Relaxed surfaces of MgCdSe2 (I-42d)

Miller indices refer to the conventional cell with roughly a = 6.0 Å, c = 12.0 Å. A slab's termination, or an adsorbate's site, needn't be the most stable one. Unless it was free, the lattice is the bulk crystal's, which may come from another functional.

A (110) slab (6 Cd, 6 Mg and 12 Se atoms), relaxed in r2SCAN:
24
Lattice="7.3983 0 0 -2.4813 6.9698 0 0 0 25.1481" pbc="T T F"
Se 0.021 2.653 7.016
Se 2.379 6.085 7.135
Cd 7.11 0.201 7.749
Mg 2.21 3.659 7.714
Cd -1.144 3.429 9.237
Mg 1.277 6.921 9.273
Se 3.746 2.527 9.366
Se -1.147 6.08 9.486
Se 2.548 6.099 11.4
Se 0.03 2.525 11.494
Cd 2.531 3.437 11.575
Mg -2.406 6.917 11.579
Mg -1.166 3.432 13.569
Cd 1.291 6.921 13.573
Se 3.788 2.615 13.748
Se -1.211 6.01 13.654
Se 0.094 2.595 15.662
Se 2.505 6.012 15.783
Mg 2.518 3.437 15.875
Cd -2.385 6.914 15.911
Mg 3.451 0.174 17.434
Cd 5.87 3.685 17.399
Se 3.62 2.6 18.013
Se -1.219 6.138 18.132

A (102) slab (10 Cd, 10 Mg and 20 Se atoms), relaxed in r2SCAN:
40
Lattice="6.0314 0 0 0 17.0791 0 0 0 23.0256" pbc="T T F"
Se 1.507 4.326 7.027
Se 1.558 8.536 7.083
Se 1.411 17.074 7.096
Se 1.458 12.74 7.157
Cd 2.687 2.141 7.717
Mg 2.734 6.413 7.667
Mg 2.727 10.659 7.692
Cd 2.678 14.928 7.741
Mg 0.1 0.005 9.291
Cd 0.154 4.284 9.286
Cd 0.154 8.534 9.306
Se 4.63 10.705 9.349
Mg 0.104 12.793 9.314
Se 4.649 2.105 9.434
Se 4.572 6.407 9.394
Se 4.708 14.939 9.382
Se 1.583 0.069 11.438
Mg 3.131 2.144 11.506
Se 1.668 4.275 11.513
Mg 3.131 6.405 11.52
Cd 3.105 10.672 11.524
Se 1.505 12.814 11.513
Cd 3.105 14.956 11.501
Se 1.583 8.48 11.587
Se 4.572 2.142 13.631
Se 4.649 6.444 13.592
Se 4.708 10.689 13.644
Cd 0.154 0.016 13.72
Cd 0.154 4.266 13.74
Mg 0.1 8.545 13.735
Mg 0.104 12.835 13.711
Se 4.63 14.924 13.677
Cd 2.687 6.408 15.308
Cd 2.678 10.7 15.284
Mg 2.727 14.97 15.333
Mg 2.734 2.136 15.359
Se 1.558 0.013 15.942
Se 1.411 8.554 15.93
Se 1.458 12.888 15.869
Se 1.507 4.223 15.998

A (103) slab (16 Cd, 16 Mg and 32 Se atoms), relaxed in r2SCAN with the first 22 atoms held:
64
Lattice="11.2912 0 0 3.2218 11.6246 0 0 0 27.7839" pbc="T T F"
Se 3.986 3.589 11.839
Se 5.597 9.402 11.839
Cd 5.66 1.561 12.216
Cd 7.271 7.373 12.216
Se 8.101 2.527 12.635
Se 9.711 8.339 12.635
Cd 9.695 0.442 13.054
Cd 11.306 6.255 13.054
Se 0.884 1.32 13.431
Se 2.495 7.132 13.431
Mg 4.05 5.136 13.892
Mg 5.66 10.949 13.892
Se 4.839 0.146 14.311
Se 6.45 5.958 14.311
Mg 8.084 4.018 14.73
Mg 9.695 9.83 14.73
Se 10.444 4.929 15.19
Se 12.055 10.741 15.19
Cd 0.828 2.9 15.567
Cd 2.439 8.712 15.567
Se 3.268 3.866 15.986
Se 4.879 9.678 15.986
Se 6.791 9.756 7.336
Se 4.777 2.969 7.564
Mg 3.918 0.632 8.244
Se 9.102 2.636 8.348
Se 10.536 8.26 8.347
Mg 8.07 7.864 8.469
Mg 6.765 1.922 8.593
Se 3.409 7.117 9.154
Se 1.572 1.057 9.282
Cd 12.174 6.552 9.326
Cd 10.275 0.657 9.381
Cd 5.314 10.034 9.366
Cd 4.688 4.8 9.502
Se 5.793 0.065 10.045
Se 7.243 5.912 9.971
Mg 8.916 3.984 10.53
Mg 10.485 9.628 10.485
Se 11.373 4.635 10.953
Se 12.915 10.355 11.001
Mg 1.686 2.606 11.35
Mg 3.296 8.35 11.379
Cd 6.335 7.503 16.341
Cd 4.731 1.714 16.467
Se 8.897 8.408 16.699
Se 7.234 2.727 16.818
Mg 8.876 0.753 17.285
Mg 10.57 6.55 17.264
Se 11.254 1.588 17.671
Se 12.993 7.368 17.775
Mg 3.277 5.253 18.229
Cd 7.408 4.817 18.402
Mg 5.635 9.703 18.447
Cd 9.429 10.233 18.449
Se 4.069 0.12 18.495
Se 5.514 6.602 18.678
Cd 11.311 3.782 19.202
Cd 13.431 9.565 19.242
Mg 1.869 1.124 19.432
Se 9.605 5.622 19.453
Se 11.468 11.239 19.497
Se 2.428 3.59 20.046
Se 4.274 10.416 20.392

A (100) slab (8 Cd, 8 Mg and 16 Se atoms), relaxed in r2SCAN:
32
Lattice="6.0314 0 0 0 12.0907 0 0 0 26.4428" pbc="T T F"
Cd 5.966 6.127 8.368
Se 1.568 1.617 8.627
Se 4.231 4.404 8.602
Se 1.712 7.773 8.737
Se 4.53 10.427 8.746
Mg 6.028 0.042 9.687
Cd 0.05 3.193 10.076
Cd 3.017 12.077 10.071
Mg 2.985 6.048 10.177
Mg 6.01 8.988 10.224
Se 4.667 1.461 11.719
Se 4.549 7.45 11.679
Se 1.343 10.675 11.711
Se 1.553 4.587 11.753
Mg 3.037 2.975 13.055
Cd 3.035 9.076 13.091
Mg 0.022 0.047 13.387
Cd 0.019 6.038 13.351
Se 1.651 1.561 14.724
Se 4.359 4.438 14.731
Se 4.568 10.526 14.69
Se 1.534 7.664 14.764
Mg 2.994 6.125 16.219
Mg 6.001 9.065 16.266
Cd 0.001 3.036 16.372
Cd 3.065 11.92 16.367
Mg 3.013 2.981 16.755
Se 1.514 4.686 17.696
Se 4.728 7.341 17.706
Se 4.583 1.406 17.816
Se 1.216 10.709 17.841
Cd 2.95 8.986 18.074
